Relaxed structures: I41/amd Sn(100) on R-3m TlSbTe2(01-12)

6 cells of Sn(100) on 3 of TlSbTe2(01-12), with [001] along [20-2-1]; the film is strained by +0.6% and −2.8% in the plane and +0.8% along its normal. The learned potential PET-MAD placed the film on the substrate, for up to three pairs of terminations. DFT then relaxed up to 6 Å on each side of the interface, with the rest of the substrate held and the rest of the film rigid, and the same atoms of each slab alone.

The interface (Sb21Sn48Te42Tl21), relaxed in r2SCAN+rVV10:
132
Lattice="4.4486 8.1693 0 -8.8971 8.1693 0 0 0 50.4" pbc="T T F"
Te -4.446 6.132 7.051
Te 0.003 6.132 7.051
Te -4.446 14.302 7.051
Tl -0.001 0.828 8.661
Tl -4.45 8.998 8.661
Tl -0.001 8.998 8.661
Sb -2.211 5.195 8.759
Sb 2.237 5.195 8.759
Sb -2.211 13.364 8.759
Te -6.674 7.419 10.596
Te -2.226 7.419 10.596
Te 2.223 7.419 10.596
Te 0.003 3.737 10.682
Te -4.445 11.906 10.682
Te 0.003 11.906 10.682
Tl -2.219 2.134 12.472
Sb -4.447 6.05 12.476
Sb 0.002 6.05 12.476
Tl -6.668 10.303 12.472
Tl -2.219 10.303 12.472
Sb -4.447 14.22 12.476
Te -2.224 4.973 14.249
Te 2.224 4.973 14.249
Te -2.224 13.142 14.249
Te 0 0.465 14.389
Te -4.449 8.634 14.389
Te 0 8.634 14.389
Tl 0 3.324 16.148
Sb -6.673 7.409 16.148
Sb -2.224 7.409 16.148
Sb 2.224 7.409 16.148
Tl -4.449 11.494 16.148
Tl 0 11.494 16.148
Te -4.449 6.184 17.907
Te 0 6.184 17.907
Te -4.449 14.353 17.907
Te -6.673 9.845 18.047
Te -2.224 9.845 18.047
Te 2.224 9.845 18.047
Sb 0 0.451 19.805
Tl -2.224 4.536 19.805
Tl 2.224 4.536 19.805
Sb -4.449 8.62 19.805
Sb 0 8.62 19.805
Tl -2.224 12.705 19.805
Te -6.673 7.395 21.564
Te -2.224 7.395 21.564
Te 2.224 7.395 21.564
Te 0 2.887 21.704
Te -4.449 11.057 21.704
Te 0 11.057 21.704
Tl -4.449 5.747 23.462
Tl 0 5.747 23.462
Sb -6.673 9.832 23.462
Sb -2.224 9.831 23.462
Sb 2.224 9.831 23.462
Tl -4.449 13.916 23.462
Te 0 0.437 25.221
Te -4.449 8.606 25.221
Te 0 8.606 25.221
Te -2.224 4.098 25.361
Te 2.224 4.098 25.361
Te -2.224 12.268 25.361
Sb 0.003 2.838 27.062
Sb -4.41 10.972 27.116
Sb -0.036 10.982 27.102
Tl -6.68 6.684 27.276
Tl -2.229 6.689 27.259
Tl 2.248 6.677 27.252
Te -2.195 9.647 28.682
Te 2.192 9.666 28.663
Te -6.678 9.672 28.75
Te 0.053 5.149 29.303
Te -4.48 5.251 29.298
Te -4.481 13.332 29.345
Sb -2.235 3.47 30.713
Sb -6.657 11.707 30.732
Sb -2.186 11.66 30.863
Tl -2.248 7.165 31.379
Tl 2.289 7.28 31.372
Tl -6.689 7.211 31.533
Te -4.317 9.8 31.82
Te -0.131 1.717 31.855
Te 0.016 9.9 31.875
Sn -2.058 12.794 34.116
Sn -2.562 5.605 34.459
Sn 0.413 11.181 34.54
Sn -1.29 1.84 34.625
Sn 1.65 7.34 34.647
Sn 0.21 4.632 34.692
Sn -4.981 7.33 34.727
Sn -3.504 10.1 34.678
Sn -4.677 13.996 34.742
Sn -1.15 8.3 34.845
Sn -6.191 11.283 34.825
Sn -7.657 8.559 34.9
Sn -1.56 13.618 37.124
Sn -3.119 4.659 37.392
Sn -0.152 10.066 37.416
Sn -5.379 12.761 37.45
Sn 0.658 5.453 37.495
Sn -1.695 7.309 37.548
Sn 2.161 8.151 37.487
Sn -6.889 10.05 37.526
Sn -3.882 15.446 37.535
Sn -0.845 2.745 37.571
Sn -4.517 8.244 37.581
Sn -3.003 10.981 37.642
Sn -1.294 1.857 40.432
Sn 0.188 4.58 40.432
Sn -2.727 5.339 40.437
Sn -5.002 7.303 40.432
Sn 1.671 7.303 40.432
Sn -7.917 8.062 40.437
Sn -1.244 8.062 40.437
Sn -3.519 10.026 40.432
Sn -6.434 10.786 40.437
Sn 0.239 10.786 40.437
Sn -2.036 12.749 40.432
Sn -4.951 13.509 40.437
Sn -0.903 2.583 43.323
Sn -3.148 4.617 43.328
Sn 0.58 5.306 43.323
Sn -1.665 7.34 43.328
Sn -4.61 8.029 43.323
Sn 2.063 8.029 43.323
Sn -6.855 10.063 43.328
Sn -0.182 10.063 43.328
Sn -3.127 10.752 43.323
Sn -5.372 12.786 43.328
Sn -1.644 13.475 43.323
Sn -3.889 15.509 43.328

The strained slab of I41/amd Sn(100) alone (Sn48), relaxed in r2SCAN+rVV10:
48
Lattice="4.4486 8.1693 0 -8.8971 8.1693 0 0 0 22.4" pbc="T T F"
Sn -1.439 1.653 6.933
Sn 0.044 4.376 6.933
Sn -2.507 5.821 6.933
Sn -5.145 7.1 6.931
Sn 1.527 7.099 6.933
Sn -7.698 8.545 6.933
Sn -1.024 8.545 6.933
Sn -3.662 9.823 6.931
Sn -6.215 11.268 6.933
Sn 0.458 11.268 6.933
Sn -2.179 12.546 6.931
Sn -4.732 13.99 6.932
Sn -0.805 2.813 9.663
Sn -3.145 4.659 9.664
Sn -5.996 5.534 9.662
Sn 0.678 5.536 9.664
Sn -1.662 7.382 9.665
Sn -4.513 8.257 9.662
Sn 2.161 8.259 9.664
Sn -6.852 10.105 9.665
Sn -0.179 10.105 9.664
Sn -3.03 10.98 9.662
Sn -5.369 12.828 9.664
Sn -3.886 15.551 9.664
Sn -1.256 1.994 12.64
Sn 0.227 4.717 12.64
Sn -2.688 5.477 12.645
Sn -4.963 7.44 12.64
Sn 1.71 7.44 12.64
Sn -7.878 8.2 12.645
Sn -1.205 8.2 12.645
Sn -3.48 10.163 12.64
Sn -6.395 10.923 12.645
Sn 0.278 10.923 12.645
Sn -1.997 12.886 12.64
Sn -4.913 13.646 12.645
Sn -0.864 2.72 15.531
Sn -3.109 4.755 15.537
Sn 0.619 5.443 15.531
Sn -1.626 7.478 15.537
Sn -4.571 8.166 15.531
Sn 2.102 8.166 15.531
Sn -6.816 10.201 15.537
Sn -0.143 10.201 15.537
Sn -3.088 10.889 15.531
Sn -5.333 12.924 15.537
Sn -1.605 13.613 15.531
Sn -3.85 15.647 15.537
